Li2InPTe (P4/mmm)

This crystal was built from Li2GaPTe (P4/mmm; itself a randomly generated crystal) by replacing Ga by In.

Method
Structure relaxed by PBEsol in the program VASP. Relaxed separately: the machine-learned potential PET-OMat-S and r2SCAN (VASP).

Computing times, on virtual CPUs of a shared server
Method | k-points | One run
PBEsol (VASP) | 10×10×5 | 44 s on 1 CPU
r2SCAN (VASP) | 10×10×5 | 2.3 min on 1 CPU
PET-OMat-S | n/a | under 1 s on 1 CPU
One run is the wall time to compute the 5-atom cell from scratch, at fixed geometry with those k-points, plus any analysis of its bands, orbitals and charges, which differs between methods.

The density of states is a broadened average over interpolated bands, and can be 20% or more from the value at the Fermi level itself. The formation energy's elemental references include orthorhombic P.

Structure
The crystal is tetragonal (P4/mmm). Its primitive cell in POSCAR format:
Li2InPTe
1.0
3.7567 0 0
0 3.7567 0
0 0 7.5123
Li P In Te
2 1 1 1
Direct
0.5 0.5 0.1753
0.5 0.5 0.8247
0.5 0.5 0.5
0 0 0.5
0 0 0

Stability
At 0 K, PBEsol finds it unstable, with imaginary vibration at the zone centre (down to 42i cm⁻¹).

Properties
Property | PBEsol | PET-OMat-S | r2SCAN
Formation energy (eV/atom) | −0.483 | −0.486 | −0.594
Volume per atom (Å³) | 21.20 | 21.95 | 21.77
Bulk modulus (GPa) | 42 | 39 | n/a
Density of states at E_F (states/eV per atom) | 0.25 | n/a | 0.24
Shear modulus (GPa) | 20 | 16 | n/a
Debye temperature from elasticity (K) | 254 | 226 | n/a
Highest phonon at Γ (cm⁻¹) | 446 | 432 | n/a

It has no band gap in PBEsol, and the states at the Fermi level are mainly Te p.